Relaxed structures: Pnma CaSc2O4(001) on P-3m1 ZrSe2(0001)

2 cells of CaSc2O4(001) on 5 of ZrSe2(0001), with [010] along [1-100]; the film is strained by +4.7% and +0.7% in the plane and −1.6% along its normal. The learned potential PET-MAD placed the film on the substrate, for up to three pairs of terminations. DFT then relaxed up to 6 Å on each side of the interface, with the rest of the substrate held and the rest of the film rigid, and the same atoms of each slab alone.

The interface (16 Ca, 64 O, 32 Sc, 40 Se and 20 Zr atoms), relaxed in r2SCAN+rVV10:
172
Lattice="0 6.5747 0 -9.4897 -3.2873 0 0 0 57.6" pbc="T T F"
Se -7.59 -2.192 6.522
Se -9.488 1.095 6.522
Se -5.692 1.095 6.522
Se -1.897 1.095 6.522
Se -3.795 4.383 6.522
Zr -7.597 -0.009 8.084
Zr -3.801 -0.009 8.084
Zr -5.699 3.279 8.084
Zr -1.903 3.279 8.084
Zr -0.005 6.566 8.084
Se -5.695 -1.094 9.642
Se -7.593 2.193 9.642
Se -3.797 2.193 9.642
Se -0.002 2.193 9.642
Se -1.899 5.48 9.642
Se -7.592 -2.192 12.66
Se -5.694 1.096 12.66
Se -1.898 1.096 12.66
Se -3.796 4.383 12.66
Se 0 4.383 12.66
Zr -7.592 0 14.228
Zr -3.796 0 14.228
Zr 0 0 14.228
Zr -5.694 3.287 14.228
Zr -1.898 3.287 14.228
Se -5.694 -1.096 15.795
Se -7.592 2.192 15.795
Se -3.796 2.192 15.795
Se 0 2.192 15.795
Se -1.898 5.479 15.795
Se -7.592 -2.192 18.853
Se -5.694 1.096 18.853
Se -1.898 1.096 18.853
Se -3.796 4.383 18.853
Se 0 4.383 18.853
Zr -7.592 0 20.42
Zr -3.796 0 20.42
Zr 0 0 20.42
Zr -5.694 3.287 20.42
Zr -1.898 3.287 20.42
Se -5.694 -1.096 21.988
Se -7.592 2.192 21.988
Se -3.796 2.192 21.988
Se 0 2.192 21.988
Se -1.898 5.479 21.988
Se -7.639 -2.205 24.995
Se -1.908 1.042 25.001
Se -5.734 1.063 24.992
Se -3.807 4.39 24.975
Se -0.028 4.357 25.002
Zr -1.952 3.235 26.525
Zr -5.704 3.273 26.533
Zr -7.602 -0.029 26.572
Zr -3.846 -0.011 26.579
Zr -0.013 6.529 26.558
Se -5.722 -1.134 28.102
Se -7.611 2.176 28.125
Se -3.827 2.198 28.062
Se -0.037 2.173 28.158
Se -1.92 5.436 28.155
O -4.082 0.336 30.479
O -4.079 3.614 30.483
O -6.912 -1.329 31.152
Ca -1.922 0.315 31.18
O -6.893 1.955 31.215
Ca -1.918 3.619 31.176
Sc -4.822 -1.312 31.418
Sc -4.814 1.967 31.441
Sc -8.05 0.314 31.507
Sc -8.046 3.599 31.508
O -0.147 1.958 31.638
O -0.134 5.246 31.607
O -2.917 1.968 32.493
O -2.915 5.254 32.486
O -5.286 0.309 32.993
O -5.288 3.613 32.994
O -8.207 0.316 33.468
O -8.207 3.604 33.468
Sc -0.147 1.962 33.831
Sc -0.141 5.249 33.836
Sc -3.456 0.317 33.897
Sc -3.457 3.608 33.894
Ca -6.49 -1.329 34.233
Ca -6.489 1.958 34.22
O -1.368 0.316 34.472
O -1.368 3.609 34.472
O -3.917 -1.324 35.044
O -3.921 1.963 35.041
O -8.734 -1.326 35.714
O -8.734 1.962 35.714
O -6.175 0.328 36.208
O -6.175 3.616 36.208
Ca -1.789 1.954 36.425
Ca -1.789 5.241 36.425
Sc -4.886 -1.312 36.856
Sc -8.208 0.315 36.881
Sc -4.886 1.976 36.856
Sc -8.208 3.603 36.881
O -3.459 0.314 37.235
O -3.459 3.602 37.235
O -0.613 0.328 37.81
O -0.613 3.616 37.81
O -7.776 -1.327 38.339
O -7.776 1.96 38.339
O -4.93 -1.312 38.916
O -4.93 1.975 38.916
Sc -3.503 0.313 39.295
Sc -0.179 1.972 39.27
Sc -3.503 3.6 39.295
Sc -0.179 5.259 39.27
Ca -6.602 0.333 39.725
Ca -6.602 3.62 39.725
O -2.215 1.961 39.942
O -2.215 5.248 39.942
O -9.145 -2.962 40.435
O -9.145 0.325 40.435
O -4.4 0.326 41.179
O -4.4 3.613 41.179
O -6.96 -1.326 41.672
O -6.96 1.961 41.672
Ca -1.857 0.333 41.889
Ca -1.857 3.62 41.889
Sc -4.924 -1.316 42.344
Sc -8.247 0.314 42.319
Sc -4.924 1.971 42.344
Sc -8.247 3.601 42.319
O -0.184 1.975 42.699
O -0.184 5.262 42.699
O -3.032 1.96 43.273
O -3.032 5.248 43.273
O -5.356 0.329 43.804
O -5.356 3.617 43.804
O -8.203 0.314 44.378
O -8.203 3.601 44.378
Sc -3.464 0.314 44.733
Sc -3.464 3.602 44.733
Sc -0.14 1.978 44.758
Sc -0.14 5.266 44.758
Ca -6.534 -1.335 45.19
Ca -6.534 1.952 45.19
O -1.429 0.329 45.405
O -1.429 3.616 45.405
O -3.987 -1.326 45.9
O -3.987 1.961 45.9
O -8.674 -1.327 46.562
O -8.674 1.961 46.562
O -6.104 0.317 47.136
O -6.104 3.605 47.136
Ca -1.715 1.958 47.404
Ca -1.715 5.245 47.404
Sc -8.213 0.317 47.72
Sc -8.213 3.604 47.72
Sc -4.878 -1.324 47.78
Sc -4.878 1.963 47.78
O -3.452 0.317 48.145
O -3.452 3.604 48.145
O -0.539 0.317 48.629
O -0.539 3.604 48.629
O -7.637 -1.327 49.096
O -7.637 1.961 49.096
O -4.858 -1.325 50.03
O -4.858 1.963 50.03
Sc -3.226 0.314 50.099
Sc -3.226 3.601 50.099
Sc -0.014 1.958 50.257
Sc -0.014 5.246 50.257
Ca -6.626 0.317 50.362
Ca -6.626 3.604 50.362
O -2.121 1.958 50.482
O -2.121 5.245 50.482
O -8.737 -2.971 51.138
O -8.737 0.316 51.138

The strained slab of Pnma CaSc2O4(001) alone (16 Ca, 64 O and 32 Sc atoms), relaxed in r2SCAN+rVV10:
112
Lattice="0 6.5747 0 -9.4897 -3.2873 0 0 0 34.56" pbc="T T F"
O -3.99 0.323 6.946
O -3.99 3.61 6.946
O -6.868 -1.324 7.599
O -6.868 1.964 7.6
Ca -1.889 0.323 7.725
Ca -1.889 3.61 7.725
Sc -4.763 -1.32 7.832
Sc -4.763 1.968 7.831
Sc -7.982 0.319 7.984
Sc -7.983 3.606 7.984
O -0.106 1.967 8.068
O -0.106 5.254 8.068
O -2.898 1.966 8.986
O -2.898 5.253 8.986
O -5.277 0.318 9.447
O -5.277 3.606 9.447
O -8.181 0.32 9.942
O -8.181 3.608 9.942
Sc -0.117 1.966 10.31
Sc -0.117 5.253 10.311
Sc -3.463 0.319 10.363
Sc -3.463 3.607 10.363
Ca -6.451 -1.327 10.686
Ca -6.45 1.96 10.685
O -1.352 0.321 10.933
O -1.352 3.608 10.933
O -3.924 -1.324 11.517
O -3.924 1.964 11.517
O -8.729 -1.324 12.188
O -8.729 1.963 12.188
O -6.17 0.33 12.681
O -6.17 3.618 12.681
Ca -1.784 1.955 12.898
Ca -1.784 5.243 12.898
Sc -4.881 -1.31 13.329
Sc -4.881 1.977 13.329
Sc -8.203 0.317 13.354
Sc -8.203 3.605 13.354
O -3.454 0.316 13.709
O -3.454 3.604 13.709
O -0.608 0.33 14.284
O -0.608 3.618 14.284
O -7.771 -1.326 14.813
O -7.771 1.962 14.813
O -4.925 -1.31 15.389
O -4.925 1.977 15.389
Sc -0.174 1.974 15.743
Sc -0.174 5.261 15.743
Sc -3.498 0.315 15.768
Sc -3.498 3.602 15.768
Ca -6.597 0.334 16.199
Ca -6.597 3.622 16.199
O -2.21 1.963 16.416
O -2.21 5.25 16.416
O -9.14 -2.96 16.909
O -9.14 0.327 16.909
O -4.395 0.328 17.652
O -4.395 3.615 17.652
O -6.955 -1.325 18.146
O -6.955 1.963 18.146
Ca -1.852 0.335 18.363
Ca -1.852 3.622 18.363
Sc -4.919 -1.314 18.817
Sc -8.242 0.316 18.792
Sc -4.919 1.973 18.817
Sc -8.242 3.603 18.792
O -0.179 1.976 19.172
O -0.179 5.264 19.172
O -3.027 1.962 19.746
O -3.027 5.25 19.746
O -5.351 0.331 20.277
O -5.351 3.619 20.277
O -8.198 0.315 20.852
O -8.198 3.603 20.852
Sc -3.459 0.316 21.207
Sc -0.135 1.98 21.231
Sc -3.459 3.604 21.207
Sc -0.135 5.268 21.231
Ca -6.529 -1.333 21.664
Ca -6.529 1.954 21.664
O -1.424 0.331 21.878
O -1.424 3.618 21.878
O -3.982 -1.324 22.373
O -3.982 1.963 22.373
O -8.669 -1.325 23.036
O -8.669 1.963 23.036
O -6.099 0.319 23.609
O -6.099 3.607 23.609
Ca -1.71 1.96 23.877
Ca -1.71 5.247 23.877
Sc -8.208 0.319 24.194
Sc -8.208 3.606 24.194
Sc -4.873 -1.322 24.254
Sc -4.873 1.965 24.254
O -3.447 0.318 24.619
O -3.447 3.606 24.619
O -0.534 0.319 25.102
O -0.534 3.606 25.102
O -7.632 -1.325 25.569
O -7.632 1.963 25.569
O -4.853 -1.323 26.503
O -4.853 1.965 26.503
Sc -3.221 0.316 26.572
Sc -3.221 3.603 26.572
Sc -0.009 1.96 26.73
Sc -0.009 5.248 26.73
Ca -6.621 0.319 26.835
Ca -6.621 3.606 26.835
O -2.116 1.96 26.956
O -2.116 5.247 26.956
O -8.732 -2.97 27.612
O -8.732 0.318 27.612
